Relaxed structures: Fm-3m Pd(110) on C2/m In2Ge2O7(110)

5 cells of Pd(110) on 2 of In2Ge2O7(110), with [1-1-2] along [001]; the film is strained by +3.6% and −2.6% in the plane and +0.0% along its normal. The learned potential PET-MAD placed the film on the substrate, for up to three pairs of terminations. DFT then relaxed up to 6 Å on each side of the interface, with the rest of the substrate held and the rest of the film rigid, and the same atoms of each slab alone.

The interface (Ge16In16O56Pd45), relaxed in r2SCAN+rVV10:
133
Lattice="4.9385 0 0 -1.428 10.9699 0 0 0 46.08" pbc="T T F"
O -0.174 2.613 6.85
O -0.888 8.098 6.85
O 2.97 0.142 7.109
O 2.256 5.627 7.109
In 1.258 3.894 7.631
In 0.544 9.379 7.631
Ge 3.795 1.515 7.83
Ge 3.081 7 7.83
O 2.626 2.593 8.655
O 1.912 8.078 8.655
O -0.031 0.961 9.066
O -0.745 6.446 9.066
O 0.613 4.074 9.603
O -0.101 9.559 9.603
Ge -0.31 5.358 10.354
Ge -1.024 10.843 10.354
In 2.067 2.867 10.726
In 1.353 8.352 10.726
O 3.224 4.682 11.154
O 2.51 10.167 11.154
O 1.342 0.969 11.354
O 0.627 6.454 11.354
O 3.503 2.071 12.238
O 0.866 3.906 12.222
O 2.789 7.556 12.238
O 0.152 9.391 12.222
In 2.797 0.142 12.764
In 2.082 5.627 12.764
Ge 4.475 3.225 13.14
Ge 3.761 8.71 13.14
O 3.503 4.422 13.983
O 2.789 9.907 13.983
O 0.327 2.309 14.373
O -0.387 7.794 14.373
O 2.09 0.197 14.764
O 1.376 5.682 14.764
Ge 1.118 1.394 15.606
Ge 0.404 6.879 15.606
In 2.796 4.477 15.982
In 2.082 9.962 15.982
O 4.726 0.713 16.524
O 2.09 2.547 16.508
O 4.012 6.198 16.524
O 1.376 8.032 16.508
O 2.294 0.009 17.473
O 4.217 3.659 17.488
O 1.58 5.494 17.473
O 3.503 9.144 17.488
In 3.51 1.73 18.014
In 2.797 7.214 18.014
Ge 0.25 4.813 18.39
Ge -0.464 10.298 18.39
O -0.007 0.525 19.233
O -0.721 6.01 19.233
O 1.041 3.897 19.623
O 0.327 9.382 19.623
O 2.804 1.784 20.014
O 2.09 7.269 20.014
Ge 1.832 2.982 20.856
Ge 1.118 8.467 20.856
In 4.224 0.58 21.232
In 3.511 6.065 21.232
O 0.502 2.301 21.774
O 2.804 4.135 21.759
O -0.212 7.786 21.774
O 2.09 9.62 21.759
O -0.677 10.764 22.603
O -0.024 5.28 22.741
O 2.309 7.076 22.76
O 3.093 1.496 22.88
In 3.562 8.842 23.199
In 4.265 3.325 23.271
Ge 1.632 0.902 23.646
Ge 0.933 6.448 23.655
O 0.767 2.165 24.5
O -0.01 7.68 24.468
O 1.611 5.412 24.883
O 0.459 10.703 24.938
O 2.84 9.106 25.139
O 3.628 3.411 25.276
Ge 2.733 4.736 25.995
Ge 1.682 10.101 25.988
In -0.894 7.911 26.466
In 0.14 2.291 26.578
O 3.945 5.844 26.594
O 3.873 0.394 26.922
O 0.848 8.958 27.041
O 1.682 4.008 27.211
Pd 0.321 5.497 28.348
Pd 1.848 1.13 28.363
Pd 2.006 7.746 28.351
Pd -1.305 10.023 28.374
Pd 3.383 3.292 28.477
Pd 2.679 5.557 29.737
Pd -0.516 7.707 29.666
Pd 4.284 1.148 29.8
Pd 0.948 3.305 29.799
Pd 1.176 9.918 29.775
Pd 1.806 1.134 31.144
Pd 0.204 5.534 31.113
Pd 1.929 7.715 31.126
Pd 3.644 9.887 31.122
Pd 3.454 3.344 31.177
Pd 4.276 1.128 32.51
Pd 1.002 3.334 32.506
Pd 2.687 5.534 32.501
Pd -0.538 7.716 32.486
Pd 1.163 9.911 32.501
Pd 1.797 1.137 33.88
Pd 3.487 3.331 33.88
Pd 0.238 5.525 33.88
Pd 1.928 7.719 33.88
Pd 3.618 9.913 33.88
Pd 4.267 1.137 35.223
Pd 1.018 3.331 35.223
Pd 2.708 5.525 35.223
Pd -0.541 7.719 35.223
Pd 1.149 9.913 35.223
Pd 1.804 1.142 36.594
Pd 3.494 3.336 36.594
Pd 0.245 5.53 36.594
Pd 1.935 7.724 36.594
Pd 3.625 9.918 36.594
Pd 4.274 1.14 38.001
Pd 1.025 3.334 38.001
Pd 2.715 5.528 38.001
Pd -0.534 7.722 38.001
Pd 1.156 9.916 38.001
Pd 1.804 1.138 39.268
Pd 3.494 3.332 39.268
Pd 0.245 5.526 39.268
Pd 1.935 7.72 39.268
Pd 3.625 9.914 39.268

The strained slab of Fm-3m Pd(110) alone (Pd45), relaxed in r2SCAN+rVV10:
45
Lattice="4.9385 0 0 -1.428 10.9699 0 0 0 24" pbc="T T F"
Pd 1.835 1.136 6.615
Pd 3.523 3.33 6.615
Pd 0.275 5.524 6.615
Pd 1.967 7.718 6.615
Pd -1.281 9.912 6.615
Pd 4.301 1.134 7.862
Pd 1.051 3.328 7.862
Pd 2.741 5.522 7.862
Pd -0.506 7.716 7.862
Pd 1.184 9.91 7.862
Pd 1.825 1.131 9.284
Pd 3.515 3.325 9.284
Pd 0.266 5.519 9.285
Pd 1.956 7.713 9.285
Pd 3.646 9.907 9.284
Pd 4.291 1.129 10.633
Pd 1.042 3.322 10.633
Pd 2.732 5.516 10.633
Pd -0.517 7.71 10.633
Pd 1.173 9.904 10.633
Pd 1.821 1.128 12.009
Pd 3.51 3.322 12.009
Pd 0.262 5.516 12.009
Pd 1.951 7.71 12.009
Pd 3.641 9.904 12.009
Pd 4.29 1.128 13.352
Pd 1.042 3.322 13.352
Pd 2.731 5.516 13.352
Pd -0.517 7.71 13.352
Pd 1.172 9.904 13.352
Pd 1.827 1.133 14.723
Pd 3.517 3.326 14.723
Pd 0.269 5.52 14.723
Pd 1.958 7.714 14.723
Pd -1.29 9.908 14.723
Pd 4.297 1.131 16.131
Pd 1.049 3.325 16.131
Pd 2.738 5.519 16.131
Pd -0.51 7.713 16.131
Pd 1.18 9.907 16.131
Pd 1.828 1.128 17.397
Pd 3.518 3.322 17.397
Pd 0.269 5.516 17.397
Pd 1.959 7.71 17.397
Pd -1.29 9.904 17.397
